Relaxed surfaces of NiMgO2 (P42/mmc)

Miller indices refer to the conventional cell with roughly a = 4.2 Å, c = 8.4 Å. A slab's termination, or an adsorbate's site, needn't be the most stable one. Unless it was free, the lattice is the bulk crystal's, which may come from another functional.

A (001) slab (16 Mg, 16 Ni and 32 O atoms), relaxed in r2SCAN+U with the first 32 atoms held:
64
Lattice="5.9238 0 0 0 5.9238 0 0 0 28.983" pbc="T T F"
O 0.002 0 11.348
O 2.964 0 11.348
Ni 1.483 1.481 11.348
Mg 4.445 1.481 11.348
O 0.002 2.962 11.348
O 2.964 2.962 11.348
Mg 1.483 4.443 11.348
Ni 4.445 4.443 11.348
Ni 0.003 0.002 13.442
Mg 2.965 0.001 13.442
O 1.485 1.483 13.447
O 4.446 1.483 13.437
Mg 0.003 2.963 13.442
Ni 2.965 2.964 13.442
O 1.484 4.444 13.437
O 4.447 4.444 13.447
O 0.005 0 15.536
O 2.966 0 15.536
Mg 1.486 1.481 15.536
Ni 4.447 1.481 15.536
O 0.005 2.962 15.536
O 2.966 2.962 15.536
Ni 1.486 4.443 15.536
Mg 4.447 4.443 15.536
O 1.486 1.479 17.625
O 4.449 1.479 17.635
Mg 0.006 2.961 17.63
Ni 2.968 2.96 17.63
O 1.487 4.441 17.635
O 4.448 4.441 17.625
Ni 0.006 5.922 17.63
Mg 2.968 5.923 17.63
O 5.922 -0.001 7.147
O 2.96 2.961 7.147
Mg 1.48 1.48 7.18
Ni 4.439 1.482 7.205
O 5.922 2.961 7.158
Ni 1.478 4.444 7.205
Mg 4.441 4.442 7.18
O 2.96 5.923 7.158
Ni 2.963 2.959 9.241
Ni 0.001 5.921 9.241
O 1.481 1.479 9.256
O 4.445 1.478 9.26
Mg 0.001 2.96 9.257
O 1.483 4.44 9.26
O 4.443 4.441 9.256
Mg 2.963 5.922 9.257
Ni 1.487 1.48 19.731
Mg 4.449 1.48 19.729
O 0.006 2.961 19.715
O 2.967 2.961 19.723
Mg 1.487 4.442 19.729
Ni 4.449 4.442 19.731
O 0.006 5.922 19.723
O 2.968 5.923 19.715
Ni 0.009 0.002 21.782
Mg 2.97 0.001 21.788
O 1.489 1.482 21.827
O 4.451 1.482 21.821
Mg 0.008 2.963 21.788
Ni 2.971 2.964 21.782
O 1.489 4.444 21.821
O 4.451 4.444 21.827

A (111) slab (32 Mg, 32 Ni and 64 O atoms), relaxed in r2SCAN+U:
128
Lattice="5.9238 0 0 0 17.7654 0 0 0 25.4917" pbc="T T F"
O 1.798 1.042 6.887
Mg 3.179 2.332 7.107
O 4.445 6.542 7.255
O 1.497 15.307 7.324
Ni 0.413 2.082 7.527
Mg 1.507 17.11 7.764
O 0.013 12.74 7.905
O 2.926 12.771 7.911
O 2.919 3.929 8.022
O 5.876 3.875 7.991
Mg 4.44 8.291 7.982
Ni 4.429 11.916 8.06
Ni 4.398 17.404 8.114
Ni 1.452 8.559 8.175
O 4.464 1.528 8.433
Ni 5.779 5.817 8.438
Mg 3.065 5.82 8.47
Mg 0.093 14.578 8.501
Ni 2.851 14.597 8.466
O 4.421 10.131 8.554
O 1.457 10.268 8.714
O 5.922 16.975 9.143
O 0.027 7.803 9.228
O 2.893 7.81 9.215
Mg 1.461 12.186 9.184
O 2.921 17.013 9.224
Ni 1.429 3.538 9.251
Mg 4.422 3.508 9.289
O 4.428 14.519 9.795
O 1.479 5.449 9.935
Ni 2.959 1.066 10.025
O 4.446 5.438 10.004
Ni 5.876 9.949 9.982
Mg 2.98 9.962 10.004
O 1.478 14.315 9.975
Mg 5.864 1.036 10.062
Ni 1.471 16.267 10.627
O 2.946 2.953 10.676
O 5.894 2.959 10.687
Mg 1.467 7.378 10.669
Ni 4.431 7.389 10.666
O 2.893 11.804 10.747
Mg 4.416 16.267 10.673
O 0.049 11.81 10.753
O 1.465 0.542 11.3
O 4.403 0.515 11.33
Ni 2.945 4.946 11.344
Mg 5.921 4.945 11.348
Mg 2.986 13.757 11.263
Ni 5.897 13.769 11.296
O 1.472 9.309 11.391
O 4.417 9.332 11.371
Mg 4.433 11.41 12.029
O 0.009 15.839 11.977
O 2.921 15.83 11.993
Mg 1.465 2.49 12.072
Ni 4.424 2.483 12.088
O 2.955 6.902 12.05
O 5.9 6.902 12.058
Ni 1.469 11.366 12.087
O 1.466 4.445 12.739
Ni 2.942 8.903 12.746
Mg 5.904 8.912 12.734
O 4.428 13.333 12.709
O 4.427 4.447 12.761
O 1.466 13.325 12.791
Mg 2.942 17.745 12.766
Ni 5.904 17.755 12.755
O 2.938 1.99 13.443
O 5.917 1.99 13.45
Ni 1.462 6.409 13.413
Mg 4.426 6.402 13.428
Ni 4.431 15.292 13.413
O 2.971 10.818 13.523
O 5.883 10.827 13.507
Mg 1.471 15.248 13.471
O 1.455 17.325 14.13
O 4.434 17.348 14.109
Mg 2.96 3.947 14.152
Ni 5.907 3.946 14.157
O 4.426 8.35 14.2
O 1.441 8.377 14.169
Mg 0.024 12.9 14.237
Ni 2.936 12.889 14.204
O 3.011 14.847 14.747
Ni 1.469 1.503 14.834
Mg 4.429 1.514 14.831
O 2.933 5.934 14.813
O 5.908 5.94 14.824
Mg 1.454 10.391 14.826
O 5.854 14.854 14.752
Ni 4.433 10.39 14.874
Mg 2.902 7.856 15.438
O 1.484 3.454 15.497
Ni 5.921 7.826 15.475
O 4.44 12.343 15.525
Mg 0.018 16.695 15.496
Ni 2.915 16.709 15.519
O 4.441 3.443 15.565
O 1.466 12.138 15.705
Mg 1.46 5.384 16.211
Ni 4.391 5.354 16.249
O 2.988 1.089 16.272
O 5.855 1.081 16.285
O 5.882 9.644 16.276
Mg 4.423 14.471 16.316
O 2.961 9.683 16.357
O 4.419 16.389 16.786
O 1.46 16.526 16.947
Mg 0.102 3.072 17.03
Mg 3.055 12.08 16.999
Ni 5.813 12.061 17.034
Ni 2.817 3.075 17.062
O 1.503 7.365 17.067
Ni 4.413 0.333 17.326
Ni 1.436 9.255 17.385
Ni 1.467 14.741 17.442
Mg 1.478 0.601 17.518
O 2.914 5.016 17.509
O 5.882 4.964 17.478
O 2.975 13.918 17.595
O 5.888 13.887 17.589
Mg 4.469 9.547 17.736
Ni 3.375 6.81 17.974
O 1.482 2.35 18.245
O 4.459 11.35 18.176
Mg 0.219 6.561 18.393
O 4.761 7.85 18.613

A (100) slab (24 Mg, 24 Ni and 48 O atoms), relaxed in r2SCAN+U with the first 32 atoms held:
96
Lattice="8.376 0 0 0.0032 8.3775 0 0 0 24.7945" pbc="T T F"
O 2.093 0.001 11.349
Mg 2.099 2.095 11.349
O 2.095 4.19 11.349
Mg 2.1 6.284 11.349
Mg 0.004 0 11.35
Ni 4.192 0 11.35
O 6.291 -0.001 11.352
O 0.005 2.094 11.35
O 4.193 2.094 11.35
Mg 6.287 2.094 11.351
Mg 0.006 4.189 11.35
Ni 4.194 4.189 11.35
O 6.293 4.188 11.352
O 0.006 6.283 11.35
O 4.194 6.283 11.35
Mg 6.288 6.282 11.351
O 0.005 0 13.445
Ni 2.099 0.001 13.443
O 4.193 0 13.445
Ni 0.006 2.094 13.445
O 2.105 2.096 13.444
Mg 4.194 2.094 13.445
O 6.283 2.093 13.445
O 0.006 4.189 13.445
Ni 2.1 4.19 13.443
O 4.194 4.189 13.445
Ni 6.288 4.188 13.446
Ni 0.007 6.283 13.445
O 2.106 6.285 13.444
Mg 4.195 6.283 13.445
O 6.284 6.282 13.445
Ni 6.29 8.376 13.446
O 2.099 0.001 7.141
O 6.28 -0.001 7.144
O 0.003 2.094 7.126
O 2.1 4.189 7.141
O 6.281 4.188 7.144
O 0.004 6.283 7.126
Mg 0.001 0 7.212
Ni 4.187 0 7.197
Mg 2.111 2.095 7.199
O 4.19 2.094 7.168
Mg 6.27 2.094 7.201
Mg 0.003 4.189 7.212
Ni 4.189 4.189 7.197
Mg 2.112 6.284 7.199
O 4.192 6.283 7.168
Mg 6.272 6.282 7.201
Ni 2.097 0.001 9.243
Ni 0.004 2.094 9.243
Ni 2.098 4.19 9.243
Ni 6.287 4.188 9.247
Ni 0.006 6.283 9.243
Ni 6.289 8.376 9.247
O 0.003 0 9.264
O 4.192 0 9.257
O 2.102 2.096 9.264
Mg 4.192 2.094 9.262
O 6.281 2.093 9.266
O 0.005 4.189 9.264
O 4.193 4.189 9.257
O 2.104 6.285 9.264
Mg 4.194 6.283 9.262
O 6.283 6.282 9.266
Mg 0.005 0 15.537
O 2.094 0.001 15.533
O 6.292 -0.001 15.537
O 0.006 2.094 15.53
Mg 2.102 2.095 15.539
O 4.194 2.094 15.533
Mg 6.286 2.094 15.541
Mg 0.007 4.189 15.537
O 2.095 4.189 15.533
O 6.294 4.188 15.537
O 0.008 6.283 15.53
Mg 2.104 6.284 15.539
O 4.196 6.283 15.533
Mg 6.288 6.282 15.541
Ni 4.193 0 15.558
Ni 4.194 4.189 15.558
O 0.007 0 17.615
Ni 2.09 0.001 17.599
Ni 0.008 2.094 17.601
O 2.094 2.096 17.627
Mg 4.195 2.094 17.612
O 6.297 2.093 17.63
O 0.009 4.189 17.615
Ni 2.091 4.189 17.599
Ni 6.302 4.188 17.602
Ni 0.009 6.283 17.601
O 2.095 6.284 17.627
Mg 4.197 6.283 17.612
O 6.299 6.282 17.63
Ni 6.304 8.376 17.602
O 4.194 0 17.654
O 4.196 4.189 17.654

A (201) slab (48 Mg, 48 Ni and 96 O atoms), relaxed in r2SCAN+U with the first 80 atoms held:
192
Lattice="8.3775 0 0 -4.1952 17.2661 0 0 0 26.0066" pbc="T T F"
Mg 0 2.537 10.719
O 2.094 2.537 10.719
Mg 4.189 2.537 10.719
O 6.283 2.537 10.719
Ni -2.098 11.17 10.719
O -0.003 11.17 10.719
Ni 2.091 11.17 10.719
O 4.186 11.17 10.719
O 0.002 0.51 11.224
Mg 2.096 0.505 11.226
O 4.19 0.51 11.224
Mg 6.285 0.505 11.226
O -2.095 9.133 11.227
Ni -0.001 9.138 11.225
O 2.093 9.133 11.227
Ni 4.188 9.138 11.225
O -0.002 7.107 11.735
Mg 2.093 7.107 11.735
O 4.187 7.107 11.735
Mg 6.282 7.107 11.735
O -2.099 15.74 11.735
Ni -0.005 15.74 11.735
O 2.09 15.74 11.735
Ni 4.184 15.74 11.735
Ni -0.002 5.076 12.244
O 2.092 5.08 12.242
Ni 4.187 5.076 12.244
O 6.281 5.08 12.242
Mg -2.099 13.709 12.243
O -0.005 13.704 12.245
Mg 2.089 13.709 12.243
O 4.184 13.704 12.245
O 0 3.044 12.751
Ni 2.094 3.044 12.751
O 4.189 3.044 12.751
Ni 6.283 3.044 12.751
O -2.098 11.677 12.751
Mg -0.003 11.677 12.751
O 2.091 11.677 12.751
Mg 4.186 11.677 12.751
Ni 0.002 1.012 13.257
O 2.097 1.007 13.259
Ni 4.191 1.012 13.257
O 6.285 1.007 13.259
Mg -2.096 9.645 13.258
O -0.002 9.65 13.256
Mg 2.093 9.645 13.258
O 4.187 9.65 13.256
Ni -0.002 7.614 13.767
O 2.093 7.614 13.767
Ni 4.187 7.614 13.767
O 6.282 7.614 13.767
Mg -2.099 16.247 13.767
O -0.005 16.247 13.767
Mg 2.09 16.247 13.767
O 4.184 16.247 13.767
O -0.002 5.578 14.277
Mg 2.093 5.583 14.275
O 4.187 5.578 14.277
Mg 6.281 5.583 14.275
O -2.1 14.221 14.274
Ni -0.005 14.216 14.276
O 2.089 14.221 14.274
Ni 4.184 14.216 14.276
Mg 0 3.551 14.783
O 2.094 3.551 14.783
Mg 4.189 3.551 14.783
O 6.283 3.551 14.783
Ni -2.098 12.184 14.783
O -0.003 12.184 14.783
Ni 2.091 12.184 14.783
O 4.186 12.184 14.783
O 0.002 1.524 15.288
Mg 2.096 1.519 15.29
O 4.19 1.524 15.288
Mg 6.285 1.519 15.29
O -2.095 10.148 15.291
O 2.093 10.148 15.291
Ni -0.001 10.152 15.289
Ni 4.188 10.152 15.289
O 2.09 7.889 7.145
O 6.279 7.889 7.145
O -0.004 16.575 7.126
O 4.185 16.575 7.126
Ni -0.004 7.866 7.2
Ni 4.184 7.866 7.2
Mg -2.098 16.521 7.211
Mg 2.09 16.521 7.211
O -0.003 5.968 7.699
Mg 2.091 5.996 7.732
O 4.186 5.968 7.699
Mg 6.28 5.996 7.732
O -2.099 14.633 7.722
O 2.09 14.633 7.722
Ni -0.004 14.66 7.726
Ni 4.185 14.66 7.726
Ni -0.003 4.023 8.238
O 2.091 4.028 8.21
Ni 4.186 4.023 8.238
O 6.28 4.028 8.21
Mg -2.098 12.692 8.242
O -0.004 12.677 8.184
Mg 2.09 12.692 8.242
O 4.185 12.677 8.184
O 0 2.075 8.706
Ni 2.095 2.085 8.728
O 4.189 2.075 8.706
Ni 6.284 2.085 8.728
O -2.097 10.707 8.69
Mg -0.003 10.734 8.747
O 2.091 10.707 8.69
Mg 4.185 10.734 8.747
Ni 0.002 0.029 9.068
O 2.097 0.036 9.103
Ni 4.191 0.029 9.068
O 6.286 0.036 9.103
Mg -2.097 8.669 9.053
O -0.002 8.67 9.074
Mg 2.091 8.669 9.053
O 4.186 8.67 9.074
Ni -0.002 6.589 9.708
O 2.092 6.59 9.727
Ni 4.187 6.589 9.708
O 6.281 6.59 9.727
Mg -2.099 15.224 9.727
O -0.005 15.245 9.716
Mg 2.09 15.224 9.727
O 4.184 15.245 9.716
O -0.002 4.565 10.236
Mg 2.093 4.571 10.237
O 4.187 4.565 10.236
Mg 6.281 4.571 10.237
O -2.1 13.213 10.245
Ni -0.005 13.207 10.216
O 2.089 13.213 10.245
Ni 4.184 13.207 10.216
O -0.002 8.114 15.773
Mg 2.093 8.113 15.777
O 4.187 8.114 15.773
Mg 6.281 8.113 15.777
O -2.099 16.752 15.771
Ni -0.005 16.754 15.793
O 2.089 16.752 15.771
Ni 4.184 16.754 15.793
Ni -0.002 6.096 16.303
O 2.092 6.095 16.285
Ni 4.187 6.096 16.303
O 6.281 6.095 16.285
Mg -2.1 14.732 16.285
O -0.005 14.709 16.29
Mg 2.089 14.732 16.285
O 4.184 14.709 16.29
O 0 4.009 16.899
Ni 2.094 4.03 16.936
O 4.189 4.009 16.899
Ni 6.283 4.03 16.936
O -2.097 12.656 16.938
O 2.092 12.656 16.938
Mg -0.003 12.644 16.952
Mg 4.186 12.644 16.952
Ni 0.002 1.968 17.275
O 2.097 1.983 17.306
Ni 4.191 1.968 17.275
O 6.286 1.983 17.306
Mg -2.096 10.581 17.275
O -0.002 10.616 17.309
Mg 2.093 10.581 17.275
O 4.187 10.616 17.309
O 0.002 0.029 17.827
Mg 2.096 0.024 17.779
O 4.191 0.029 17.827
Mg 6.285 0.024 17.779
O -2.096 8.642 17.802
Ni -0.001 8.645 17.773
O 2.093 8.642 17.802
Ni 4.187 8.645 17.773
O -0.001 6.702 18.311
Mg 2.093 6.678 18.275
O 4.187 6.702 18.311
Mg 6.282 6.678 18.275
O -2.102 15.34 18.296
Ni -0.006 15.315 18.278
O 2.087 15.34 18.296
Ni 4.183 15.315 18.278
Mg 0 4.782 18.78
Mg 4.188 4.782 18.78
Ni -2.09 13.465 18.81
Ni 2.099 13.465 18.81
O 2.094 4.758 18.887
O 6.283 4.758 18.887
O -0.005 13.429 18.857
O 4.183 13.429 18.857
